Relaxed structures: Ccce AuSn4(010) on Fm-3m CdO(100)

1 cell of AuSn4(010) on 4 of CdO(100), with [100] along [011]; the film is strained by +2.1% and +1.9% in the plane and −2.1% along its normal. The learned potential PET-MAD placed the film on the substrate, for up to three pairs of terminations. DFT then relaxed up to 6 Å on each side of the interface, with the rest of the substrate held and the rest of the film rigid, and the same atoms of each slab alone.

The interface (4 Au, 40 Cd, 40 O and 16 Sn atoms), relaxed in r2SCAN+rVV10:
100
Lattice="6.6548 0 0 0 6.6548 0 0 0 46.08" pbc="T T F"
Cd 1.665 1.662 6.605
Cd 4.992 1.662 6.605
O 0 3.326 6.597
O 3.327 3.326 6.597
Cd 1.665 4.989 6.605
Cd 4.992 4.989 6.605
O 0 6.654 6.597
O 3.327 6.654 6.597
O 1.66 1.662 8.941
O 4.987 1.662 8.941
Cd 3.325 3.325 8.928
Cd 6.652 3.325 8.928
O 1.66 4.989 8.941
O 4.987 4.989 8.941
Cd 3.325 6.653 8.928
Cd 6.652 6.653 8.928
O 0 0 11.269
O 3.327 0 11.269
Cd 1.664 1.664 11.269
Cd 4.991 1.664 11.269
O 0 3.327 11.269
O 3.327 3.327 11.269
Cd 1.664 4.991 11.269
Cd 4.991 4.991 11.269
Cd 0 0 13.622
Cd 3.327 0 13.622
O 1.664 1.664 13.622
O 4.991 1.664 13.622
Cd 0 3.327 13.622
Cd 3.327 3.327 13.622
O 1.664 4.991 13.622
O 4.991 4.991 13.622
O 0 0 15.974
O 3.327 0 15.974
Cd 1.664 1.664 15.974
Cd 4.991 1.664 15.974
O 0 3.327 15.974
O 3.327 3.327 15.974
Cd 1.664 4.991 15.974
Cd 4.991 4.991 15.974
Cd 0 0 18.327
Cd 3.327 0 18.327
O 1.664 1.664 18.327
O 4.991 1.664 18.327
Cd 0 3.327 18.327
Cd 3.327 3.327 18.327
O 1.664 4.991 18.327
O 4.991 4.991 18.327
O 0 0 20.68
O 3.327 0 20.68
Cd 1.664 1.664 20.68
Cd 4.991 1.664 20.68
O 0 3.327 20.68
O 3.327 3.327 20.68
Cd 1.664 4.991 20.68
Cd 4.991 4.991 20.68
Cd 0 0 23.033
Cd 3.327 0 23.033
O 1.664 1.664 23.033
O 4.991 1.664 23.033
Cd 0 3.327 23.033
Cd 3.327 3.327 23.033
O 1.664 4.991 23.033
O 4.991 4.991 23.033
Cd 1.648 1.682 25.327
Cd 4.987 1.681 25.327
O 3.317 3.386 25.419
O 6.645 3.387 25.448
Cd 1.652 5.005 25.355
Cd 4.983 5.006 25.353
O 3.316 6.63 25.386
O 6.646 6.627 25.426
O 1.658 1.685 27.623
O 4.964 1.678 27.615
Cd 3.301 0.086 27.657
Cd 6.638 0.082 27.726
Cd 3.307 3.289 27.707
Cd 6.637 3.299 27.738
O 1.664 5.053 27.956
O 4.94 5.052 27.95
Sn 1.773 5.012 30.216
Sn 4.713 5.079 30.161
Au 6.528 3.18 30.558
Sn 1.747 1.241 30.716
Sn 4.658 1.276 30.72
Sn 5.394 4.047 33.397
Sn 2.093 5.106 33.393
Sn 4.259 0.588 33.536
Sn 0.952 1.834 33.544
Au 3.226 2.89 34.959
Au 6.556 6.217 34.969
Sn 5.478 1.816 36.435
Sn 0.982 3.968 36.433
Sn 2.143 0.649 36.462
Sn 4.319 5.125 36.471
Sn 1.343 1.422 39.264
Sn 5.095 1.449 39.319
Sn 1.362 4.323 39.321
Sn 5.117 4.345 39.278
Au 3.23 6.213 39.596

The strained slab of Ccce AuSn4(010) alone (4 Au and 16 Sn atoms), relaxed in r2SCAN+rVV10:
20
Lattice="6.6548 0 0 0 6.6548 0 0 0 22.4" pbc="T T F"
Au 6.369 3.073 6.556
Sn 4.501 1.197 6.845
Sn 1.582 4.947 6.842
Sn 1.594 1.2 6.941
Sn 4.489 4.945 6.942
Sn 4.123 0.825 9.724
Sn 0.811 1.973 9.742
Sn 5.269 4.173 9.745
Sn 1.961 5.322 9.72
Au 3.038 3.073 11.203
Au 6.368 6.4 11.213
Sn 1.955 0.832 12.706
Sn 5.29 1.999 12.68
Sn 0.794 4.151 12.678
Sn 4.131 5.308 12.715
Sn 1.155 1.606 15.508
Sn 4.928 4.528 15.522
Sn 4.907 1.632 15.563
Sn 1.174 4.507 15.565
Au 3.041 6.397 15.84
